Relaxed structures: CaPdP

Biaxial strain was applied to CaPdP in the (10-10) plane. Positive strain is tensile. The atoms and the rest of the lattice relaxed, so that the only stress is the imposed one.

CaPdP (P63/mmc), relaxed in r2SCAN (VASP):
{"group": "P6_3/mmc", "cell": {"a": 4.061, "c": 8.384}, "sites": [["Ca", "2a", 0, 0, 0], ["P", "2d", "1/3", "2/3", 0.75], ["Pd", "2c", "1/3", "2/3", 0.25]]}

CaPdP (P63/mmc), relaxed in rMS-RPBEl (VASP):
{"group": "P6_3/mmc", "cell": {"a": 4.075, "c": 8.534}, "sites": [["Ca", "2a", 0, 0, 0], ["P", "2d", "1/3", "2/3", 0.75], ["Pd", "2c", "1/3", "2/3", 0.25]]}

CaPdP (P63/mmc), -2% biaxial strain in the (10-10) plane, relaxed in r2SCAN (VASP):
{"group": "Cmcm", "cell": {"a": 3.98, "b": 7.141, "c": 8.216}, "sites": [["Ca", "4a", 0, 0, 0], ["P", "4c", 0, 0.3368, 0.25], ["Pd", "4c", 0, 0.334, 0.75]]}

CaPdP (P63/mmc), -2% biaxial strain in the (10-10) plane, relaxed in PBEsol (Quantum ESPRESSO):
{"group": "Cmcm", "cell": {"a": 3.954, "b": 7.101, "c": 8.112}, "sites": [["Ca", "4a", 0, 0, 0], ["P", "4c", 0, 0.3372, 0.25], ["Pd", "4c", 0, 0.334, 0.75]]}

CaPdP (P63/mmc), -2% biaxial strain in the (10-10) plane, relaxed in rMS-RPBEl (VASP):
{"group": "Cmcm", "cell": {"a": 3.994, "b": 7.161, "c": 8.363}, "sites": [["Ca", "4a", 0, 0, 0], ["P", "4c", 0, 0.3372, 0.25], ["Pd", "4c", 0, 0.3335, 0.75]]}

CaPdP (P63/mmc), -1% biaxial strain in the (10-10) plane, relaxed in r2SCAN (VASP):
{"group": "Cmcm", "cell": {"a": 4.02, "b": 7.086, "c": 8.3}, "sites": [["Ca", "4a", 0, 0, 0], ["P", "4c", 0, 0.3351, 0.25], ["Pd", "4c", 0, 0.3337, 0.75]]}

CaPdP (P63/mmc), -1% biaxial strain in the (10-10) plane, relaxed in PBEsol (Quantum ESPRESSO):
{"group": "Cmcm", "cell": {"a": 3.994, "b": 7.041, "c": 8.195}, "sites": [["Ca", "4a", 0, 0, 0], ["P", "4c", 0, 0.3352, 0.25], ["Pd", "4c", 0, 0.3337, 0.75]]}

CaPdP (P63/mmc), -1% biaxial strain in the (10-10) plane, relaxed in rMS-RPBEl (VASP):
{"group": "Cmcm", "cell": {"a": 4.035, "b": 7.109, "c": 8.448}, "sites": [["Ca", "4a", 0, 0, 0], ["P", "4c", 0, 0.3352, 0.25], ["Pd", "4c", 0, 0.3335, 0.75]]}

CaPdP (P63/mmc), +1% biaxial strain in the (10-10) plane, relaxed in r2SCAN (VASP):
{"group": "Cmcm", "cell": {"a": 4.102, "b": 6.985, "c": 8.468}, "sites": [["Ca", "4a", 0, 0, 0], ["P", "4c", 0, 0.3317, 0.25], ["Pd", "4c", 0, 0.333, 0.75]]}

CaPdP (P63/mmc), +1% biaxial strain in the (10-10) plane, relaxed in PBEsol (Quantum ESPRESSO):
{"group": "Cmcm", "cell": {"a": 4.075, "b": 6.937, "c": 8.361}, "sites": [["Ca", "4a", 0, 0, 0], ["P", "4c", 0, 0.3316, 0.25], ["Pd", "4c", 0, 0.333, 0.75]]}

CaPdP (P63/mmc), +1% biaxial strain in the (10-10) plane, relaxed in rMS-RPBEl (VASP):
{"group": "Cmcm", "cell": {"a": 4.116, "b": 7.011, "c": 8.619}, "sites": [["Ca", "4a", 0, 0, 0], ["P", "4c", 0, 0.3314, 0.25], ["Pd", "4c", 0, 0.3333, 0.75]]}

CaPdP (P63/mmc), +2% biaxial strain in the (10-10) plane, relaxed in r2SCAN (VASP):
{"group": "Cmcm", "cell": {"a": 4.142, "b": 6.941, "c": 8.551}, "sites": [["Ca", "4a", 0, 0, 0], ["P", "4c", 0, 0.33, 0.25], ["Pd", "4c", 0, 0.3328, 0.75]]}

CaPdP (P63/mmc), +2% biaxial strain in the (10-10) plane, relaxed in PBEsol (Quantum ESPRESSO):
{"group": "Cmcm", "cell": {"a": 4.115, "b": 6.888, "c": 8.443}, "sites": [["Ca", "4a", 0, 0, 0], ["P", "4c", 0, 0.3298, 0.25], ["Pd", "4c", 0, 0.3326, 0.75]]}

CaPdP (P63/mmc), +2% biaxial strain in the (10-10) plane, relaxed in rMS-RPBEl (VASP):
{"group": "Cmcm", "cell": {"a": 4.157, "b": 6.964, "c": 8.704}, "sites": [["Ca", "4a", 0, 0, 0], ["P", "4c", 0, 0.3297, 0.25], ["Pd", "4c", 0, 0.3332, 0.75]]}

CaPdP (P63/mmc), +2% biaxial strain in the (10-10) plane, other dimensions held, relaxed in r2SCAN (VASP):
{"group": "Cmcm", "cell": {"a": 4.142, "b": 7.034, "c": 8.551}, "sites": [["Ca", "4a", 0, 0, 0], ["P", "4c", 0, 0.3312, 0.25], ["Pd", "4c", 0, 0.3331, 0.75]]}

CaPdP (P63/mmc), +2% biaxial strain in the (10-10) plane, other dimensions held, relaxed in PBEsol (Quantum ESPRESSO):
{"group": "Cmcm", "cell": {"a": 4.115, "b": 6.987, "c": 8.443}, "sites": [["Ca", "4a", 0, 0, 0], ["P", "4c", 0, 0.3312, 0.25], ["Pd", "4c", 0, 0.333, 0.75]]}

CaPdP (P63/mmc), +2% biaxial strain in the (10-10) plane, other dimensions held, relaxed in rMS-RPBEl (VASP):
{"group": "Cmcm", "cell": {"a": 4.157, "b": 7.059, "c": 8.704}, "sites": [["Ca", "4a", 0, 0, 0], ["P", "4c", 0, 0.3311, 0.25], ["Pd", "4c", 0, 0.3333, 0.75]]}
